Relaxed structures from a DFT study of a single Cu adatom on Cu(111) with Cr in a quarter of its top layer

They can include metastable forms and reference structures, such as a clean host or a free molecule. Learned potentials proposed many of the starting structures, and made any amorphous part.

A clean slab (Cr4Cu60, net moment 18.5 μB), relaxed in r2SCAN+rVV10 with the first 32 atoms held:
64
Lattice="10.0709 0 0 5.0354 8.7217 0 0 0 21.7" pbc="T T F"
Cu 1.259 0.727 2
Cu 3.777 0.727 2
Cu 6.294 0.727 2
Cu 8.812 0.727 2
Cu 2.518 2.907 2
Cu 5.035 2.907 2
Cu 7.553 2.907 2
Cu 10.071 2.907 2
Cu 3.777 5.088 2
Cu 6.294 5.088 2
Cu 8.812 5.088 2
Cu 11.33 5.088 2
Cu 5.035 7.268 2
Cu 7.553 7.268 2
Cu 10.071 7.268 2
Cu 12.589 7.268 2
Cu 2.518 1.454 4.056
Cu 5.035 1.454 4.056
Cu 7.553 1.454 4.056
Cu 10.071 1.454 4.056
Cu 3.777 3.634 4.056
Cu 6.294 3.634 4.056
Cu 8.812 3.634 4.056
Cu 11.33 3.634 4.056
Cu 5.035 5.814 4.056
Cu 7.553 5.814 4.056
Cu 10.071 5.814 4.056
Cu 12.589 5.814 4.056
Cu 6.294 7.995 4.056
Cu 8.812 7.995 4.056
Cu 11.33 7.995 4.056
Cu 13.848 7.995 4.056
Cu 0.008 0.005 6.096
Cu 2.509 0.005 6.096
Cu 5.044 0.005 6.096
Cu 7.545 0.005 6.096
Cu 1.259 2.171 6.096
Cu 3.777 2.18 6.086
Cu 6.294 2.171 6.096
Cu 8.812 2.18 6.086
Cu 2.526 4.366 6.096
Cu 5.027 4.366 6.096
Cu 7.561 4.366 6.096
Cu 10.063 4.366 6.096
Cu 3.777 6.532 6.096
Cu 6.294 6.541 6.086
Cu 8.812 6.532 6.096
Cu 11.33 6.541 6.086
Cu 3.777 0.729 8.114
Cu 8.812 0.729 8.114
Cu 2.519 2.906 8.114
Cu 5.034 2.906 8.114
Cu 7.555 2.906 8.114
Cu 10.069 2.906 8.114
Cu 6.294 5.089 8.114
Cu 11.33 5.089 8.114
Cu 5.037 7.267 8.114
Cu 7.552 7.267 8.114
Cu 10.072 7.267 8.114
Cu 12.587 7.267 8.114
Cr 1.259 0.727 8.392
Cr 6.294 0.727 8.392
Cr 3.777 5.088 8.392
Cr 8.812 5.088 8.392

A clean slab (Cr4Cu60, net moment 17.6 μB), relaxed in PBEsol with the first 32 atoms held:
64
Lattice="10.08 0 0 5.04 8.7295 0 0 0 21.7195" pbc="T T F"
Cu 1.26 0.727 2.002
Cu 3.78 0.727 2.002
Cu 6.3 0.727 2.002
Cu 8.82 0.727 2.002
Cu 2.52 2.91 2.002
Cu 5.04 2.91 2.002
Cu 7.56 2.91 2.002
Cu 10.08 2.91 2.002
Cu 3.78 5.092 2.002
Cu 6.3 5.092 2.002
Cu 8.82 5.092 2.002
Cu 11.34 5.092 2.002
Cu 5.04 7.275 2.002
Cu 7.56 7.275 2.002
Cu 10.08 7.275 2.002
Cu 12.6 7.275 2.002
Cu 2.52 1.455 4.059
Cu 5.04 1.455 4.059
Cu 7.56 1.455 4.059
Cu 10.08 1.455 4.059
Cu 3.78 3.637 4.059
Cu 6.3 3.637 4.059
Cu 8.82 3.637 4.059
Cu 11.34 3.637 4.059
Cu 5.04 5.82 4.059
Cu 7.56 5.82 4.059
Cu 10.08 5.82 4.059
Cu 12.6 5.82 4.059
Cu 6.3 8.002 4.059
Cu 8.82 8.002 4.059
Cu 11.34 8.002 4.059
Cu 13.86 8.002 4.059
Cu 0.005 0.003 6.1
Cu 2.515 0.003 6.1
Cu 5.045 0.003 6.1
Cu 7.555 0.003 6.1
Cu 1.26 2.176 6.1
Cu 3.78 2.182 6.098
Cu 6.3 2.176 6.1
Cu 8.82 2.182 6.098
Cu 2.525 4.368 6.1
Cu 5.035 4.368 6.1
Cu 7.565 4.368 6.1
Cu 10.075 4.368 6.1
Cu 3.78 6.541 6.1
Cu 6.3 6.547 6.098
Cu 8.82 6.541 6.1
Cu 11.34 6.547 6.098
Cu 3.78 0.729 8.134
Cu 8.82 0.729 8.134
Cu 2.521 2.909 8.134
Cu 5.039 2.909 8.134
Cu 7.561 2.909 8.134
Cu 10.079 2.909 8.134
Cu 6.3 5.093 8.134
Cu 11.34 5.093 8.134
Cu 5.041 7.274 8.134
Cu 7.559 7.274 8.134
Cu 10.081 7.274 8.134
Cu 12.599 7.274 8.134
Cr 1.26 0.727 8.293
Cr 6.3 0.727 8.293
Cr 3.78 5.092 8.293
Cr 8.82 5.092 8.293

A clean slab (Cr4Cu60, net moment 18.1 μB), relaxed in RPBE with the first 32 atoms held:
64
Lattice="10.3891 0 0 5.1946 8.9972 0 0 0 22.3857" pbc="T T F"
Cu 1.299 0.75 2.063
Cu 3.896 0.75 2.063
Cu 6.493 0.75 2.063
Cu 9.091 0.75 2.063
Cu 2.597 2.999 2.063
Cu 5.194 2.999 2.063
Cu 7.792 2.999 2.063
Cu 10.389 2.999 2.063
Cu 3.896 5.248 2.063
Cu 6.493 5.248 2.063
Cu 9.091 5.248 2.063
Cu 11.688 5.248 2.063
Cu 5.195 7.498 2.063
Cu 7.792 7.498 2.063
Cu 10.389 7.498 2.063
Cu 12.986 7.498 2.063
Cu 2.597 1.5 4.184
Cu 5.195 1.5 4.184
Cu 7.792 1.5 4.184
Cu 10.389 1.5 4.184
Cu 3.896 3.749 4.184
Cu 6.493 3.749 4.184
Cu 9.091 3.749 4.184
Cu 11.688 3.749 4.184
Cu 5.195 5.998 4.184
Cu 7.792 5.998 4.184
Cu 10.389 5.998 4.184
Cu 12.986 5.998 4.184
Cu 6.493 8.248 4.184
Cu 9.091 8.248 4.184
Cu 11.688 8.248 4.184
Cu 14.285 8.248 4.184
Cu 0.005 0.003 6.282
Cu 2.592 0.003 6.282
Cu 5.2 0.003 6.282
Cu 7.787 0.003 6.282
Cu 1.299 2.243 6.282
Cu 3.896 2.249 6.284
Cu 6.493 2.243 6.282
Cu 9.091 2.249 6.284
Cu 2.602 4.502 6.282
Cu 5.189 4.502 6.282
Cu 7.797 4.502 6.282
Cu 10.384 4.502 6.282
Cu 3.896 6.742 6.282
Cu 6.493 6.748 6.284
Cu 9.091 6.742 6.282
Cu 11.688 6.748 6.284
Cu 3.896 0.75 8.381
Cu 9.091 0.75 8.381
Cu 2.598 2.999 8.381
Cu 5.194 2.999 8.381
Cu 7.793 2.999 8.381
Cu 10.389 2.999 8.381
Cu 6.493 5.249 8.381
Cu 11.688 5.249 8.381
Cu 5.195 7.497 8.381
Cu 7.791 7.497 8.381
Cu 10.39 7.497 8.381
Cu 12.986 7.497 8.381
Cr 1.299 0.75 8.542
Cr 6.493 0.75 8.542
Cr 3.896 5.248 8.542
Cr 9.091 5.248 8.542
